Relaxed point defects in Ge3Si9N16 (P-6)

Each is one defect in a periodic cell, named by the atoms that it adds and removes. Nearby atoms may have rearranged, and its site needn't be the most stable one. Unless it was free, the lattice is the bulk crystal's, which may come from another functional.

B in place of one Si atom (BGe9N48Si26, charge -1), loosely relaxed in r2SCAN:
84
Lattice="7.7087 0 -5.9009 -3.8544 6.6759 -5.9009 3.8544 6.6759 5.9009" pbc="T T T"
N 1.452 6.509 -7.451
N 4.905 8.853 -7.468
Si 3.644 3.927 -7.389
N 5.21 4.663 -7.424
Si 6.316 7.852 -7.399
Si 1.6 8.237 -7.406
N 6.225 1.952 -5.9
N 2.936 4.423 -5.877
Ge 1.462 5.54 -5.891
N -1.42 6.986 -5.896
N 6.287 6.977 -5.903
N 2.369 8.633 -5.898
Ge 4.09 9.318 -5.892
N 3.858 11.117 -5.865
N 6.755 11.084 -5.898
Ge 6.043 5.143 -5.823
Si 5.456 1.56 -4.389
N 3.867 2.241 -4.396
Si 3.699 3.978 -4.361
Si 6.327 7.786 -4.363
Si -1.39 7.859 -4.386
Si 1.588 8.242 -4.397
N -0.01 8.908 -4.393
N 7.693 8.881 -4.384
Si 7.479 10.597 -4.39
N 1.449 6.519 -4.338
N 4.916 8.81 -4.331
N 5.254 4.711 -4.228
Si 0.209 2.712 -2.951
N 0.003 4.447 -2.955
Si 9.013 5.488 -2.954
Si 2.252 11.815 -2.971
N 6.31 2.018 -2.947
Si 7.875 2.78 -2.946
N 2.78 4.44 -2.95
N 7.596 4.492 -2.947
Si -1.607 5.129 -2.929
B 6.091 5.15 -2.949
Si 1.401 5.495 -2.949
N 6.324 6.766 -2.95
N -1.39 6.862 -2.945
N 2.441 8.734 -2.95
Si 4.063 9.381 -2.948
N 3.857 11.118 -2.941
N 6.639 11.106 -2.937
Si 5.253 12.169 -2.944
N 5.252 4.713 -1.67
N 1.058 2.145 -1.562
N 1.454 6.522 -1.564
N 9.16 6.51 -1.559
N 4.916 8.809 -1.563
N 1.328 11.364 -1.573
Si 2.493 1.185 -1.506
N 3.864 2.24 -1.505
Si 3.698 3.98 -1.536
Si 6.335 7.789 -1.536
Si 1.584 8.244 -1.505
Si 9.3 8.23 -1.503
N -0.013 8.906 -1.51
N 7.699 8.883 -1.516
Si -0.244 10.625 -1.518
Ge 6.035 5.145 -0.073
Ge 0.23 2.649 0.001
N 0.018 4.449 -0.025
N 2.937 4.433 -0.025
Ge 1.461 5.548 -0.007
Ge 9.147 5.546 0.001
N 6.313 6.975 -0.001
N 2.358 8.644 0.001
Ge 4.088 9.311 -0.004
N 3.86 11.119 -0.002
Ge 2.178 11.826 -0.001
Si 3.628 3.956 1.496
N 5.198 4.687 1.533
Si 6.352 7.856 1.494
Si 1.586 8.231 1.506
N 1.05 2.178 1.573
N 1.451 6.512 1.555
N 9.167 6.511 1.564
N 4.913 8.819 1.559
N 1.336 11.345 1.568
N 2.739 4.437 2.938
N 6.35 6.87 2.947
N 2.448 8.724 2.95

B in place of one Si atom (BGe9N48Si26, charge +1), loosely relaxed in r2SCAN:
84
Lattice="7.7087 0 -5.9009 -3.8544 6.6759 -5.9009 3.8544 6.6759 5.9009" pbc="T T T"
N 1.438 6.511 -7.462
N 4.915 8.798 -7.467
Si 3.633 3.938 -7.388
N 5.213 4.666 -7.396
Si 6.347 7.835 -7.404
Si 1.588 8.232 -7.412
N 6.206 1.974 -5.9
N 0 4.45 -5.895
N 2.904 4.411 -5.887
Ge 1.449 5.549 -5.897
N -1.409 6.983 -5.902
N 6.31 6.981 -5.896
N 2.359 8.64 -5.906
Ge 4.08 9.29 -5.923
N 6.761 11.081 -5.903
Ge 5.995 5.174 -5.792
N 7.703 4.443 -5.647
Si 5.439 1.562 -4.397
N 3.856 2.248 -4.395
Si 3.626 3.969 -4.366
Si -1.361 7.834 -4.389
Si 6.318 7.829 -4.385
Si 1.596 8.232 -4.394
N 0.002 8.9 -4.394
N 4.912 8.857 -4.356
N 7.693 8.889 -4.376
Si 7.483 10.611 -4.386
N 1.444 6.512 -4.335
N 5.136 4.808 -4.212
N 6.3 2.025 -2.955
Si 7.905 2.675 -2.95
Si 9.149 5.51 -2.951
N 6.231 6.813 -2.955
Si 4.053 9.389 -2.958
N 3.855 11.128 -3.017
Si 2.249 11.828 -2.985
Si 5.258 12.174 -2.956
Si 0.205 2.713 -2.942
N -0.013 4.446 -2.885
N 2.722 4.412 -2.949
N 7.732 4.442 -2.927
Si -1.619 5.13 -2.916
B 5.7 5.4 -2.95
Si 1.377 5.499 -2.942
N -1.363 6.851 -2.943
N 2.449 8.715 -2.947
N 6.645 11.123 -2.938
N 5.132 4.816 -1.685
N 9.188 6.531 -1.568
N 4.91 8.848 -1.565
N 1.357 11.353 -1.577
Si 2.486 1.182 -1.502
N 1.056 2.165 -1.544
N 3.858 2.244 -1.511
Si 3.626 3.966 -1.536
N 1.431 6.507 -1.543
Si 6.315 7.835 -1.526
Si 1.596 8.235 -1.498
Si 9.298 8.253 -1.513
N 0.001 8.9 -1.506
N 7.693 8.892 -1.531
Si -0.206 10.617 -1.514
N 7.705 4.446 -0.272
Ge 6 5.192 -0.113
Ge 0.225 2.614 0.02
N 2.9 4.405 -0.013
Ge 1.465 5.561 0.021
Ge 9.18 5.561 -0.024
N 6.312 6.999 -0.006
N 2.362 8.641 0.004
Ge 4.08 9.321 0
Ge 2.175 11.83 0.002
Si 3.655 3.941 1.483
N 5.23 4.677 1.493
N 9.14 6.507 1.542
Si 6.335 7.866 1.5
Si 1.593 8.249 1.51
N 1.06 2.122 1.566
N 1.467 6.528 1.567
N 4.906 8.836 1.564
N 1.339 11.347 1.574
N 2.823 4.45 2.934
N 6.331 6.879 2.945
N 2.445 8.743 2.951

B in place of one Si atom (BGe9N48Si26, atomic moments summing to 0.7 μB), loosely relaxed in r2SCAN:
84
Lattice="7.7087 0 -5.9009 -3.8544 6.6759 -5.9009 3.8544 6.6759 5.9009" pbc="T T T"
N 1.437 6.511 -7.455
N 4.901 8.853 -7.469
Si 3.635 3.936 -7.387
N 5.211 4.661 -7.418
Si 6.319 7.853 -7.404
Si 1.584 8.235 -7.404
N 6.214 1.959 -5.902
N 2.933 4.436 -5.877
Ge 1.452 5.545 -5.893
N -1.431 6.992 -5.897
N 6.279 6.985 -5.903
N 2.358 8.637 -5.899
Ge 4.078 9.305 -5.897
N 6.753 11.09 -5.899
N 7.721 4.454 -5.784
Ge 6.017 5.161 -5.821
Si 5.437 1.564 -4.396
N 3.855 2.249 -4.397
Si 3.68 3.982 -4.361
Si 6.32 7.802 -4.368
Si -1.388 7.857 -4.387
Si 1.58 8.242 -4.395
N -0.015 8.911 -4.394
N 7.685 8.889 -4.385
Si 7.476 10.607 -4.388
N 1.435 6.52 -4.338
N 4.909 8.828 -4.338
N 5.239 4.721 -4.224
Si 0.202 2.718 -2.951
N 2.767 4.447 -2.951
Si 9.064 5.522 -2.956
N 6.308 6.778 -2.953
Si 4.052 9.385 -2.952
N 3.849 11.125 -2.986
Si 2.244 11.828 -2.976
N 6.293 2.019 -2.95
Si 7.868 2.724 -2.948
N -0.005 4.453 -2.916
N 7.586 4.501 -2.948
Si -1.615 5.135 -2.927
B 6.028 5.197 -2.949
Si 1.392 5.502 -2.948
N -1.396 6.866 -2.946
N 2.435 8.732 -2.95
N 6.638 11.119 -2.936
Si 5.249 12.173 -2.948
N 5.235 4.726 -1.675
N 1.052 2.163 -1.557
N 1.434 6.525 -1.559
N 9.155 6.523 -1.559
N 4.908 8.824 -1.567
N 1.328 11.367 -1.578
Si 2.484 1.191 -1.504
N 3.855 2.247 -1.507
Si 3.68 3.98 -1.543
Si 6.323 7.806 -1.536
Si 1.579 8.249 -1.504
Si 9.29 8.248 -1.51
N -0.019 8.911 -1.511
N 7.689 8.892 -1.519
Si -0.239 10.627 -1.516
N 7.707 4.447 -0.109
Ge 6.011 5.168 -0.078
Ge 0.221 2.635 0.003
N 2.933 4.438 -0.028
Ge 1.471 5.562 -0.006
Ge 9.161 5.559 -0.003
N 6.303 6.987 -0.003
N 2.353 8.646 0
Ge 4.078 9.319 -0.006
N 3.851 11.125 -0.006
Ge 2.171 11.833 -0.002
Si 3.629 3.955 1.489
N 5.2 4.686 1.524
Si 6.338 7.866 1.495
Si 1.581 8.249 1.506
N 1.047 2.177 1.571
N 1.445 6.525 1.552
N 9.147 6.513 1.558
N 4.904 8.833 1.558
N 1.335 11.348 1.569
N 2.742 4.441 2.935
N 6.335 6.881 2.947
N 2.443 8.735 2.949
